Relaxed point defects in Ru4SeS7 (R-3)

Each is one defect in a periodic cell, named by the atoms that it adds and removes. Nearby atoms may have rearranged, and its site needn't be the most stable one. Unless it was free, the lattice is the bulk crystal's, which may come from another functional.

Ru in place of one Se atom (Ru33S56Se7, charge -1, atomic moments summing to 1.2 μB), loosely relaxed in r2SCAN:
96
Lattice="0 9.3018 6.5149 8.0556 -4.6509 6.5149 8.0556 4.6509 -6.5149" pbc="T T T"
Ru 8.041 4.638 -5.297
S 8.969 2.852 -2.899
S 6.04 4.757 -2.892
S 9.158 6.339 -2.899
S 4.024 2.319 -2.167
S 12.092 2.323 -2.165
S 8.05 9.306 -2.166
Ru 10.108 1.19 -1.654
Ru 4.029 4.604 -1.653
Ru 12.086 4.609 -1.653
Ru 6.076 8.159 -1.657
Ru 10.024 8.155 -1.657
Ru 2.069 1.194 -1.639
Ru 14.045 1.193 -1.645
Ru 8.057 4.65 -1.645
Ru 8.057 11.564 -1.644
S 6.938 2.971 -0.375
S 10.071 4.52 -0.376
S 7.16 6.459 -0.372
S 4.932 0.515 0.369
S 12.99 0.531 0.368
S 2.02 2.439 0.37
S 10.07 2.453 0.362
S 5.143 4 0.361
S 13.199 4.01 0.368
S 8.948 7.495 0.358
S 6.034 9.427 0.367
S 9.159 10.981 0.365
Se 8.057 0.004 1.178
Se 4.028 6.97 1.177
Se 12.076 6.975 1.178
Ru 4.031 2.325 1.63
Ru 12.081 2.328 1.631
Ru 8.053 2.37 1.644
Ru 6.081 5.789 1.644
Ru 10.028 5.788 1.642
Ru 8.054 9.298 1.63
S 8.054 4.65 2.156
S 2.93 0.624 2.872
S 10.984 0.619 2.877
S 6.054 2.223 2.88
S 14.106 2.225 2.871
S 3.101 4.13 2.88
S 11.157 4.129 2.879
S 6.956 7.596 2.879
S 10.083 9.201 2.878
S 7.138 11.099 2.877
S 8.98 -1.807 3.639
S 6.034 0.103 3.631
S 9.155 1.701 3.629
S 4.951 5.171 3.631
S 13.002 5.174 3.629
S 1.998 7.078 3.639
S 10.057 7.079 3.63
S 5.125 8.672 3.63
S 13.186 8.679 3.638
S 8.056 4.65 4.354
Ru 8.055 0.002 4.884
Ru 6.08 3.511 4.865
Ru 10.028 3.507 4.864
Ru 8.057 6.931 4.863
Ru 4.03 6.973 4.884
Ru 12.08 6.974 4.885
Ru 6.002 10.481 4.857
Se 4.025 2.327 5.325
Se 12.083 2.322 5.325
Se 8.057 9.303 5.325
S 6.94 -1.674 6.138
S 10.069 -0.129 6.149
S 7.158 1.807 6.148
S 2.913 5.296 6.149
S 10.962 5.294 6.147
S 6.043 6.848 6.146
S 14.091 6.839 6.14
S 3.138 8.777 6.141
S 11.187 8.779 6.15
S 8.95 2.848 6.884
S 6.045 4.777 6.884
S 9.166 6.325 6.884
Ru 8.052 -2.286 8.143
Ru 2.052 8.118 8.136
Ru 14.062 8.12 8.149
Ru 10.035 1.147 8.164
Ru 6.071 1.152 8.162
Ru 8.055 4.648 8.153
Ru 4.031 4.687 8.162
Ru 12.072 4.681 8.165
Ru 6.019 8.116 8.164
Ru 10.098 8.115 8.16
S 8.051 0.027 8.672
S 4.055 6.964 8.674
S 12.049 6.952 8.679
S 6.955 2.954 9.407
S 10.072 4.543 9.408
S 7.138 6.449 9.408
Se 8.052 4.646 11.93

Ru in place of one S atom (Ru33S55Se8, charge +2), loosely relaxed in r2SCAN:
96
Lattice="0 9.3018 6.5149 8.0556 -4.6509 6.5149 8.0556 4.6509 -6.5149" pbc="T T T"
Se 8.055 4.651 -5.33
Ru 6.001 3.482 -4.835
S 8.974 2.839 -2.883
S 6.028 4.768 -2.872
S 9.165 6.34 -2.889
S 4.021 2.316 -2.155
S 12.085 2.325 -2.165
S 8.089 9.287 -2.173
Ru 4.032 4.608 -1.65
Ru 12.086 4.605 -1.65
Ru 2.047 1.182 -1.642
Ru 10.107 1.188 -1.649
Ru 8.05 4.647 -1.633
Ru 10.034 8.15 -1.647
Ru 6.084 8.188 -1.587
Ru 8.066 11.557 -1.645
S 6.932 2.97 -0.361
S 10.071 4.508 -0.368
S 7.166 6.441 -0.342
Ru 6.072 9.549 0.312
S 4.913 0.511 0.371
S 12.963 0.526 0.361
S 2.018 2.459 0.37
S 10.063 2.46 0.365
S 5.146 3.984 0.367
S 13.206 3.997 0.357
S 8.962 7.474 0.357
S 9.202 10.981 0.369
Se 8.049 -0.005 1.18
Se 4.044 6.968 1.181
Se 12.089 6.974 1.174
Ru 4.024 2.32 1.631
Ru 12.076 2.325 1.619
Ru 8.052 2.362 1.649
Ru 8.014 9.283 1.596
Ru 4.119 9.363 1.605
Ru 6.083 5.781 1.656
Ru 10.035 5.788 1.65
Ru 10.104 12.765 1.656
S 8.062 4.636 2.17
S 14.097 2.195 2.842
S 2.921 0.623 2.888
S 10.968 0.631 2.883
S 6.052 2.207 2.885
S 3.117 4.127 2.885
S 11.17 4.124 2.882
S 6.945 7.578 2.883
S 10.121 9.199 2.901
S 7.124 11.115 2.902
S 8.962 -1.811 3.633
S 6.03 0.107 3.63
S 9.16 1.692 3.628
S 4.941 5.157 3.638
S 12.987 5.176 3.608
S 2.005 7.082 3.63
S 10.047 7.085 3.619
S 5.139 8.672 3.646
S 13.186 8.684 3.62
S 8.057 4.644 4.349
Ru 8.055 -0.003 4.884
Ru 6.081 3.508 4.866
Ru 10.038 3.506 4.864
Ru 8.062 6.932 4.86
Ru 4.02 6.975 4.883
Ru 12.042 6.994 4.864
Ru 5.996 10.476 4.865
Ru 14.056 10.478 4.864
Se 4.035 2.319 5.334
Se 12.075 2.316 5.333
Se 8.056 9.302 5.338
S 6.933 -1.678 6.145
S 10.064 -0.14 6.148
S 7.17 1.805 6.148
S 10.951 5.304 6.124
S 14.052 6.977 6.117
S 11.178 8.79 6.15
S 2.913 5.291 6.153
S 6.042 6.838 6.151
S 3.138 8.785 6.157
S 8.94 2.84 6.88
S 6.043 4.782 6.872
S 9.172 6.321 6.891
Ru 8.051 4.648 8.146
Ru 8.053 -2.284 8.16
Ru 6.085 1.138 8.163
Ru 10.032 1.141 8.169
Ru 4.035 4.695 8.16
Ru 6.002 8.112 8.165
Ru 10.1 8.114 8.166
S 8.051 -0.006 8.669
S 4.03 6.978 8.683
S 12.063 7.001 8.704
S 6.946 2.949 9.398
S 10.042 4.534 9.419
S 7.137 6.456 9.401
Se 8.052 4.649 11.855

Ru in place of one S atom (Ru33S55Se8, charge +4), loosely relaxed in r2SCAN:
96
Lattice="0 9.3018 6.5149 8.0556 -4.6509 6.5149 8.0556 4.6509 -6.5149" pbc="T T T"
Se 8.058 4.647 -5.348
S 8.971 2.838 -2.902
S 6.028 4.764 -2.901
S 9.167 6.346 -2.901
S 4.024 2.32 -2.175
S 12.086 2.319 -2.174
S 8.061 9.301 -2.174
Ru 10.104 1.182 -1.655
Ru 4.026 4.609 -1.656
Ru 6.077 8.164 -1.653
Ru 8.057 11.579 -1.659
Ru 8.056 4.649 -1.636
S 6.93 2.996 -0.382
S 10.047 4.503 -0.382
S 7.19 6.446 -0.379
S 4.906 0.509 0.354
S 12.978 0.511 0.354
S 2.007 2.456 0.355
S 10.089 2.451 0.357
S 5.132 3.986 0.353
S 13.215 3.991 0.356
S 8.946 7.514 0.354
S 6.047 9.447 0.357
S 9.182 10.981 0.355
Se 8.058 -0.043 1.179
Se 3.999 6.992 1.179
Se 12.122 6.993 1.176
Ru 4.024 2.324 1.624
Ru 12.084 2.321 1.627
Ru 8.061 9.301 1.626
Ru 8.05 2.426 1.663
Ru 6.138 5.754 1.664
Ru 9.983 5.767 1.663
Ru 8.067 4.645 2.364
S 2.912 0.619 2.876
S 10.983 0.621 2.874
S 6.008 2.181 2.862
S 14.12 2.207 2.877
S 3.103 4.125 2.875
S 11.214 4.112 2.864
S 6.95 7.65 2.864
S 10.087 9.2 2.877
S 7.142 11.119 2.878
S 8.971 -1.824 3.624
S 6.027 0.086 3.63
S 9.165 1.645 3.636
S 4.899 5.187 3.635
S 13.019 5.177 3.63
S 1.993 7.091 3.625
S 10.103 7.116 3.636
S 5.122 8.683 3.629
S 13.204 8.677 3.627
S 8.053 4.652 4.575
Ru 6.096 3.524 4.828
Ru 10.01 3.511 4.823
Ru 8.066 6.91 4.835
Ru 4.035 -0.049 4.859
Ru 8.049 -0.009 4.875
Ru 1.982 3.506 4.861
Ru 4.027 6.98 4.873
Ru 12.095 6.974 4.877
Ru 2.051 10.483 4.858
Ru 6.002 10.48 4.86
Ru 14.061 10.481 4.857
Se 4.014 2.31 5.33
Se 12.102 2.314 5.332
Se 8.056 9.321 5.333
S 6.932 -1.687 6.147
S 10.065 -0.151 6.146
S 7.17 1.787 6.143
S 2.899 5.308 6.147
S 10.977 5.31 6.143
S 6.026 6.846 6.141
S 14.108 6.841 6.146
S 3.135 8.787 6.145
S 11.21 8.787 6.148
S 8.944 2.82 6.889
S 6.027 4.794 6.894
S 9.197 6.333 6.894
Ru 8.058 4.649 8.129
Ru 8.058 -2.286 8.158
Ru 6.087 1.137 8.159
Ru 10.03 1.134 8.157
Ru 4.033 4.698 8.158
Ru 12.086 4.696 8.16
Ru 2.052 8.115 8.155
Ru 6.002 8.112 8.158
Ru 10.114 8.114 8.159
Ru 14.061 8.117 8.158
S 8.06 -0.016 8.677
S 4.021 6.977 8.677
S 12.095 6.985 8.677
S 6.954 2.952 9.396
S 10.08 4.538 9.396
S 7.143 6.453 9.396
Se 8.057 4.648 11.843

Ru in place of one S atom (Ru33S55Se8, charge -2), loosely relaxed in r2SCAN:
96
Lattice="0 9.3018 6.5149 8.0556 -4.6509 6.5149 8.0556 4.6509 -6.5149" pbc="T T T"
Se 8.057 4.661 -5.339
S 8.981 2.853 -2.881
S 6.035 4.752 -2.89
S 9.139 6.35 -2.88
S 4.035 2.321 -2.16
S 12.073 2.343 -2.165
S 8.054 9.302 -2.158
Ru 2.051 1.185 -1.656
Ru 8.055 11.589 -1.652
Ru 10.105 1.188 -1.65
Ru 4.052 4.599 -1.644
Ru 8.038 4.649 -1.623
Ru 12.028 4.621 -1.642
Ru 6.077 8.162 -1.648
Ru 10.024 8.159 -1.648
S 6.947 2.96 -0.36
S 7.149 6.449 -0.365
S 10.029 4.522 -0.347
S 4.929 0.512 0.358
S 12.987 0.529 0.357
S 2.034 2.44 0.374
S 10.062 2.446 0.376
S 5.141 3.986 0.378
S 13.197 4.015 0.368
S 8.952 7.493 0.369
S 6.044 9.426 0.367
S 9.165 10.983 0.367
Se 8.038 -0.007 1.201
Se 4.036 6.971 1.189
Se 12.077 6.973 1.181
Ru 4.009 2.309 1.627
Ru 12.092 2.325 1.624
Ru 8.077 2.366 1.635
Ru 8.054 9.298 1.626
Ru 1.992 5.785 1.661
Ru 6.081 5.777 1.655
Ru 10.026 5.786 1.659
S 8.058 4.636 2.157
S 2.947 0.603 2.888
S 11.002 0.624 2.884
S 6.07 2.189 2.902
S 14.109 2.23 2.873
S 3.107 4.111 2.881
S 11.162 4.127 2.883
S 6.96 7.59 2.875
S 10.082 9.206 2.877
S 7.13 11.101 2.878
S 8.997 -1.788 3.634
S 9.171 1.705 3.638
S 4.958 5.157 3.639
S 13.011 5.178 3.63
S 2.003 7.077 3.631
S 10.063 7.081 3.632
S 5.125 8.671 3.631
S 13.183 8.691 3.631
Ru 6.043 0.107 3.65
S 8.054 4.639 4.36
Ru 5.998 -3.439 4.855
Ru 8.125 0.023 4.897
Ru 6.085 3.516 4.886
Ru 10.038 3.509 4.866
Ru 8.061 6.921 4.853
Ru 4.022 6.96 4.87
Ru 12.086 6.984 4.88
Ru 6.003 10.479 4.863
Se 4.018 2.327 5.326
Se 12.088 2.32 5.334
Se 8.057 9.292 5.332
S 6.944 -1.658 6.136
S 7.169 1.794 6.14
S 2.911 5.291 6.141
S 10.975 5.3 6.145
S 6.043 6.827 6.107
S 14.097 6.855 6.141
S 3.131 8.777 6.134
S 11.187 8.788 6.141
S 10.117 -0.13 6.169
S 8.96 2.846 6.89
S 6.041 4.764 6.876
S 9.167 6.335 6.881
Ru 8.061 4.655 8.143
Ru 5.989 8.101 8.092
Ru 8.051 -2.273 8.156
Ru 6.087 1.149 8.162
Ru 4.024 4.698 8.16
Ru 12.085 4.695 8.161
Ru 2.046 8.117 8.156
Ru 10.114 8.121 8.159
Ru 14.064 8.12 8.155
S 8.061 0.004 8.669
S 4.023 6.98 8.651
S 12.086 6.98 8.667
S 6.961 2.958 9.391
S 10.078 4.559 9.392
S 7.127 6.468 9.382
Se 8.051 4.662 11.839

Ru in place of one S atom (Ru33S55Se8, charge +3, atomic moments summing to 1 μB), relaxed in r2SCAN:
96
Lattice="0 9.3018 6.5149 8.0556 -4.6509 6.5149 8.0556 4.6509 -6.5149" pbc="T T T"
Se 8.058 4.648 -5.347
S 8.973 2.838 -2.903
S 6.026 4.762 -2.902
S 9.166 6.347 -2.902
S 4.025 2.319 -2.174
S 12.089 2.32 -2.176
S 8.058 9.303 -2.174
Ru 2.051 1.182 -1.656
Ru 10.107 1.183 -1.656
Ru 4.027 4.607 -1.655
Ru 6.076 8.162 -1.654
Ru 10.034 8.157 -1.654
Ru 8.055 4.649 -1.64
S 6.933 2.992 -0.386
S 10.05 4.504 -0.388
S 7.186 6.446 -0.383
S 4.911 0.509 0.356
S 12.978 0.51 0.354
S 2.008 2.457 0.355
S 10.092 2.451 0.353
S 5.131 3.984 0.352
S 13.213 3.994 0.356
S 8.944 7.515 0.351
S 6.044 9.444 0.358
S 9.181 10.98 0.355
Se 8.06 -0.039 1.184
Se 4.002 6.988 1.184
Se 12.118 6.993 1.181
Ru 4.025 2.324 1.623
Ru 12.085 2.321 1.623
Ru 8.059 2.427 1.649
Ru 8.06 9.301 1.624
Ru 6.139 5.747 1.656
Ru 9.98 5.768 1.651
Ru 8.067 4.645 2.344
S 2.915 0.621 2.875
S 10.982 0.62 2.873
S 6.017 2.193 2.872
S 14.117 2.208 2.876
S 3.104 4.127 2.874
S 11.203 4.111 2.871
S 6.954 7.64 2.873
S 10.086 9.197 2.875
S 7.142 11.115 2.878
S 8.971 -1.82 3.626
S 6.029 0.092 3.627
S 9.171 1.656 3.636
S 4.905 5.177 3.638
S 13.015 5.175 3.626
S 1.996 7.09 3.627
S 10.09 7.115 3.638
S 5.124 8.68 3.626
S 13.202 8.676 3.627
S 8.049 4.653 4.545
Ru 6.07 3.506 4.849
Ru 10.035 3.501 4.84
Ru 4.032 -0.047 4.858
Ru 8.05 -0.008 4.877
Ru 0.002 6.93 4.858
Ru 8.062 6.94 4.852
Ru 4.028 6.981 4.876
Ru 12.094 6.973 4.877
Ru 6.005 10.481 4.86
Ru 14.062 10.482 4.859
Se 4.009 2.309 5.335
Se 12.103 2.312 5.337
Se 8.058 9.325 5.338
S 6.933 -1.684 6.145
S 10.064 -0.147 6.146
S 7.167 1.792 6.146
S 2.902 5.306 6.147
S 10.975 5.305 6.144
S 6.032 6.846 6.144
S 14.105 6.84 6.145
S 3.137 8.787 6.145
S 11.207 8.784 6.148
S 8.944 2.827 6.886
S 6.033 4.791 6.891
S 9.192 6.329 6.891
Ru 8.058 4.648 8.132
Ru 8.057 -2.286 8.158
Ru 6.087 1.138 8.161
Ru 10.029 1.133 8.16
Ru 4.031 4.7 8.162
Ru 12.083 4.696 8.161
Ru 2.053 8.115 8.155
Ru 6.004 8.11 8.16
Ru 10.117 8.112 8.162
Ru 14.063 8.115 8.157
S 8.057 -0.013 8.677
S 4.024 6.978 8.677
S 12.094 6.981 8.677
S 6.954 2.953 9.396
S 10.08 4.538 9.396
S 7.143 6.452 9.396
Se 8.057 4.648 11.844

Ru in place of one S atom (Ru33S55Se8, charge +1, atomic moments summing to 1 μB), loosely relaxed in r2SCAN:
96
Lattice="0 9.3018 6.5149 8.0556 -4.6509 6.5149 8.0556 4.6509 -6.5149" pbc="T T T"
Se 8.053 4.645 -5.332
Ru 5.995 3.476 -4.837
S 8.973 2.843 -2.882
S 6.031 4.76 -2.876
S 9.161 6.341 -2.888
S 4.022 2.317 -2.155
S 12.086 2.325 -2.162
S 8.076 9.292 -2.172
Ru 4.029 4.607 -1.65
Ru 12.087 4.607 -1.65
Ru 2.047 1.185 -1.642
Ru 10.109 1.189 -1.645
Ru 8.052 4.649 -1.628
Ru 6.069 8.182 -1.627
Ru 10.031 8.15 -1.649
S 6.931 2.973 -0.364
S 10.07 4.512 -0.367
S 7.164 6.454 -0.347
Ru 6.072 9.535 0.326
S 4.915 0.514 0.369
S 12.965 0.521 0.363
S 2.016 2.458 0.37
S 10.064 2.461 0.367
S 5.146 3.992 0.367
S 13.204 3.996 0.359
S 8.953 7.478 0.359
S 9.198 10.979 0.367
Se 8.05 -0.004 1.18
Se 4.038 6.973 1.181
Se 12.087 6.974 1.175
Ru 4.025 2.322 1.631
Ru 12.076 2.322 1.62
Ru 8.051 2.365 1.649
Ru 10.033 5.79 1.65
Ru 8.042 9.285 1.623
Ru 4.073 9.357 1.627
Ru 6.081 5.788 1.657
S 8.058 4.642 2.168
S 14.098 2.189 2.847
S 2.92 0.623 2.886
S 10.969 0.629 2.882
S 6.051 2.21 2.884
S 3.113 4.129 2.885
S 11.167 4.126 2.881
S 6.947 7.587 2.887
S 10.124 9.202 2.905
S 7.126 11.104 2.895
S 8.965 -1.809 3.632
S 6.03 0.107 3.63
S 9.159 1.695 3.628
S 4.94 5.162 3.636
S 12.987 5.173 3.614
S 2.008 7.081 3.631
S 10.053 7.084 3.624
S 5.139 8.672 3.638
S 13.188 8.679 3.624
S 8.058 4.648 4.35
Ru 8.055 -0.003 4.883
Ru 6.081 3.51 4.864
Ru 10.034 3.505 4.865
Ru 0.018 6.921 4.852
Ru 8.062 6.933 4.863
Ru 4.025 6.976 4.885
Ru 12.043 6.984 4.864
Ru 5.999 10.477 4.867
Ru 14.057 10.478 4.865
Se 4.032 2.322 5.334
Se 12.075 2.317 5.33
Se 8.058 9.302 5.338
S 6.934 -1.679 6.145
S 10.065 -0.138 6.148
S 7.168 1.805 6.148
S 10.959 5.303 6.135
S 6.042 6.84 6.15
S 14.09 6.959 6.119
S 11.183 8.786 6.15
S 2.912 5.294 6.153
S 3.138 8.785 6.155
S 8.941 2.84 6.879
S 6.043 4.782 6.873
S 9.172 6.322 6.888
Ru 8.049 4.648 8.145
Ru 8.053 -2.289 8.157
Ru 6.082 1.137 8.162
Ru 10.032 1.14 8.165
Ru 4.036 4.694 8.163
Ru 2.051 8.113 8.168
Ru 6.002 8.114 8.165
Ru 10.1 8.116 8.166
S 8.052 -0.008 8.669
S 4.03 6.977 8.683
S 12.062 6.993 8.699
S 6.95 2.948 9.395
S 10.045 4.531 9.416
S 7.136 6.455 9.4
Se 8.055 4.649 11.852

Se in place of one Ru atom (Ru31S56Se9, charge +2), loosely relaxed in r2SCAN:
96
Lattice="0 9.3018 6.5149 8.0556 -4.6509 6.5149 8.0556 4.6509 -6.5149" pbc="T T T"
Se 8.058 4.648 -5.338
S 9.057 2.704 -2.968
S 5.872 4.755 -2.972
S 9.245 6.494 -2.972
S 4.018 2.313 -2.173
S 12.101 2.316 -2.172
S 8.057 9.319 -2.175
Ru 2.052 1.182 -1.655
Se 8.058 4.649 -1.635
S 6.844 2.829 -0.282
S 10.235 4.509 -0.284
S 7.091 6.601 -0.288
S 4.9 0.492 0.368
S 12.972 0.514 0.351
S 10.071 2.441 0.359
S 2.016 2.461 0.351
S 5.139 4.006 0.358
S 13.233 3.993 0.367
S 8.961 7.498 0.358
S 6.035 9.461 0.367
S 9.182 10.972 0.353
Se 8.055 -0.016 1.18
Se 4.022 6.979 1.18
Se 12.094 6.977 1.18
Ru 4.027 2.322 1.627
Ru 12.086 2.321 1.628
Ru 0.013 2.373 1.646
Ru 8.04 2.357 1.645
Ru 6.085 5.805 1.644
Ru 10.048 5.777 1.645
Ru 8.06 9.3 1.626
S 8.056 4.647 2.161
S 2.938 0.618 2.885
S 10.951 0.632 2.878
S 6.051 2.209 2.891
S 14.109 2.228 2.885
S 11.172 4.128 2.894
S 3.135 4.152 2.877
S 6.95 7.605 2.89
S 10.09 9.16 2.877
S 7.13 11.097 2.886
S 8.969 -1.812 3.627
S 6.044 0.108 3.622
S 9.158 1.696 3.631
S 4.95 5.17 3.633
S 12.995 5.177 3.621
S 2.005 7.091 3.626
S 10.059 7.079 3.632
S 5.133 8.662 3.621
S 13.195 8.669 3.627
S 8.059 4.646 4.347
Ru 4.045 -0.043 4.868
Ru 8.056 -0.002 4.884
Ru 12.072 -0.044 4.856
Ru 1.986 3.524 4.855
Ru 6.085 3.51 4.862
Ru 10.028 3.506 4.864
Ru 14.129 3.52 4.866
Ru 0.004 6.937 4.861
Ru 8.058 6.925 4.862
Ru 4.03 6.975 4.882
Ru 12.084 6.973 4.883
Ru 5.999 10.467 4.87
Ru 10.117 10.471 4.858
Ru 14.064 10.479 4.86
Se 4.041 2.334 5.336
Se 12.071 2.33 5.337
Se 8.06 9.283 5.338
S 6.938 -1.681 6.14
S 7.17 1.809 6.149
S 10.961 5.298 6.147
S 6.043 6.835 6.147
S 14.1 6.843 6.138
S 3.136 8.781 6.139
S 10.059 -0.134 6.153
S 2.916 5.308 6.153
S 11.2 8.769 6.155
S 8.943 2.841 6.878
S 6.046 4.786 6.877
S 9.179 6.319 6.877
Ru 8.056 4.649 8.138
Ru 6.085 1.141 8.161
Ru 10.037 1.139 8.162
Ru 4.03 4.688 8.163
Ru 12.082 4.694 8.161
Ru 2.052 8.104 8.162
Ru 6.003 8.11 8.162
Ru 10.107 8.116 8.163
Ru 14.051 8.122 8.161
S 8.058 0.011 8.673
S 4.037 6.967 8.674
S 12.074 6.97 8.674
S 6.952 2.957 9.395
S 10.077 4.535 9.394
S 7.147 6.453 9.396
Se 8.058 4.651 11.846

Se in place of one Ru atom (Ru31S56Se9, charge +4), loosely relaxed in r2SCAN:
96
Lattice="0 9.3018 6.5149 8.0556 -4.6509 6.5149 8.0556 4.6509 -6.5149" pbc="T T T"
Se 8.057 4.648 -5.353
S 9.075 2.7 -2.983
S 5.859 4.74 -2.987
S 9.234 6.513 -2.985
S 4.021 2.304 -2.176
S 12.106 2.322 -2.175
S 8.048 9.321 -2.177
Ru 10.109 1.192 -1.651
Ru 4.041 4.598 -1.654
Ru 6.08 8.15 -1.651
Ru 10.025 8.158 -1.655
Ru 8.054 11.587 -1.653
Ru 6.014 1.181 -1.646
Se 8.06 4.649 -1.642
Ru 12.078 4.615 -1.647
S 6.859 2.806 -0.271
S 10.248 4.529 -0.273
S 7.07 6.604 -0.275
S 12.971 0.514 0.346
S 2.017 2.458 0.344
S 9.182 10.974 0.347
S 4.899 0.493 0.372
S 10.078 2.446 0.368
S 5.14 3.995 0.37
S 13.234 3.994 0.37
S 8.952 7.502 0.367
S 6.035 9.463 0.369
Se 8.062 -0.019 1.182
Se 4.018 6.976 1.18
Se 12.094 6.982 1.182
Ru 4.026 2.321 1.628
Ru 12.086 2.321 1.627
Ru 8.05 2.364 1.642
Ru 6.085 5.793 1.638
Ru 10.038 5.78 1.637
Ru 8.06 9.302 1.626
S 8.059 4.648 2.175
S 2.933 0.628 2.877
S 10.95 0.629 2.876
S 6.05 2.21 2.898
S 14.103 2.219 2.876
S 11.174 4.129 2.896
S 3.134 4.152 2.874
S 6.948 7.606 2.895
S 10.091 9.16 2.875
S 7.14 11.096 2.879
S 8.972 -1.816 3.627
S 6.042 0.114 3.623
S 9.158 1.683 3.64
S 4.941 5.174 3.636
S 12.99 5.174 3.624
S 2.002 7.092 3.625
S 10.067 7.084 3.638
S 5.134 8.656 3.625
S 13.196 8.672 3.626
S 8.059 4.647 4.348
Ru 6.01 -3.469 4.862
Ru 8.056 -0.003 4.884
Ru 6.083 3.515 4.86
Ru 10.026 3.501 4.858
Ru 8.063 6.924 4.859
Ru 4.029 6.975 4.883
Ru 12.085 6.972 4.881
Ru 2.054 10.48 4.859
Se 4.04 2.343 5.34
Se 12.067 2.324 5.339
Se 8.068 9.28 5.341
S 6.937 -1.673 6.132
S 10.961 5.293 6.15
S 14.094 6.839 6.132
S 3.143 8.78 6.136
S 10.061 -0.139 6.154
S 7.167 1.813 6.15
S 2.915 5.314 6.152
S 6.045 6.836 6.15
S 11.203 8.771 6.154
S 8.939 2.842 6.879
S 6.048 4.793 6.878
S 9.181 6.315 6.878
Ru 8.057 4.649 8.138
Ru 8.061 -2.286 8.162
Ru 6.082 1.141 8.162
Ru 10.033 1.136 8.163
Ru 4.028 4.691 8.163
Ru 12.086 4.692 8.162
Ru 2.051 8.116 8.166
Ru 6.005 8.115 8.163
Ru 10.11 8.113 8.164
Ru 14.061 8.12 8.163
S 8.052 0.013 8.674
S 4.041 6.971 8.676
S 12.076 6.966 8.674
S 6.95 2.96 9.394
S 10.077 4.53 9.394
S 7.149 6.454 9.395
Se 8.058 4.651 11.837

Se in place of one Ru atom (Ru31S56Se9, charge +3, atomic moments summing to 0.9 μB), loosely relaxed in r2SCAN:
96
Lattice="0 9.3018 6.5149 8.0556 -4.6509 6.5149 8.0556 4.6509 -6.5149" pbc="T T T"
Se 8.056 4.649 -5.343
S 9.068 2.7 -2.978
S 5.866 4.746 -2.978
S 9.239 6.501 -2.978
S 4.018 2.31 -2.174
S 12.103 2.319 -2.174
S 8.054 9.318 -2.176
Ru 2.05 1.181 -1.655
Ru 10.111 1.182 -1.653
Ru 4.028 4.604 -1.656
Ru 6.004 1.174 -1.645
Se 8.059 4.647 -1.639
Ru 12.089 4.61 -1.647
Ru 6.079 8.159 -1.649
S 6.853 2.819 -0.278
S 10.24 4.519 -0.279
S 7.079 6.604 -0.279
S 12.971 0.517 0.348
S 2.018 2.459 0.348
S 4.899 0.494 0.37
S 10.075 2.445 0.365
S 5.138 4 0.362
S 13.233 3.99 0.367
S 8.958 7.502 0.362
S 6.038 9.463 0.368
S 9.18 10.971 0.35
Se 8.056 -0.019 1.181
Se 4.02 6.979 1.179
Se 12.096 6.978 1.179
Ru 4.027 2.323 1.629
Ru 12.086 2.322 1.631
Ru 8.045 2.358 1.641
Ru 6.084 5.798 1.638
Ru 10.043 5.78 1.641
Ru 8.058 9.301 1.632
S 8.058 4.646 2.168
S 2.935 0.624 2.882
S 10.95 0.631 2.877
S 6.052 2.21 2.895
S 14.108 2.222 2.88
S 11.171 4.129 2.896
S 3.135 4.153 2.875
S 6.95 7.602 2.895
S 10.091 9.159 2.877
S 7.132 11.099 2.883
S 8.971 -1.814 3.624
S 6.043 0.112 3.623
S 9.159 1.693 3.635
S 4.946 5.172 3.635
S 12.992 5.174 3.623
S 2.005 7.091 3.624
S 10.064 7.081 3.635
S 5.135 8.66 3.623
S 13.196 8.67 3.624
S 8.059 4.648 4.347
Ru 8.056 -0.002 4.882
Ru 1.98 3.516 4.856
Ru 6.084 3.512 4.862
Ru 10.028 3.504 4.864
Ru 0.003 6.935 4.86
Ru 8.064 6.927 4.864
Ru 4.031 6.975 4.881
Ru 12.085 6.973 4.882
Ru 14.064 10.48 4.86
Se 4.04 2.337 5.337
Se 12.07 2.327 5.337
Se 8.062 9.284 5.339
S 6.938 -1.678 6.134
S 10.961 5.297 6.149
S 6.044 6.834 6.149
S 14.099 6.841 6.134
S 3.14 8.781 6.136
S 10.059 -0.138 6.153
S 7.168 1.81 6.15
S 2.914 5.312 6.152
S 11.203 8.771 6.153
S 8.94 2.842 6.88
S 6.048 4.789 6.879
S 9.18 6.316 6.881
Ru 8.057 4.648 8.145
Ru 8.066 -2.279 8.161
Ru 6.083 1.135 8.162
Ru 10.038 1.138 8.16
Ru 4.026 4.688 8.161
Ru 12.088 4.694 8.161
Ru 2.052 8.109 8.164
Ru 6.001 8.114 8.163
Ru 10.107 8.119 8.16
Ru 14.052 8.121 8.161
S 8.057 0.013 8.673
S 4.039 6.967 8.676
S 12.072 6.968 8.675
S 6.949 2.955 9.394
S 10.081 4.532 9.394
S 7.147 6.456 9.395
Se 8.057 4.65 11.842
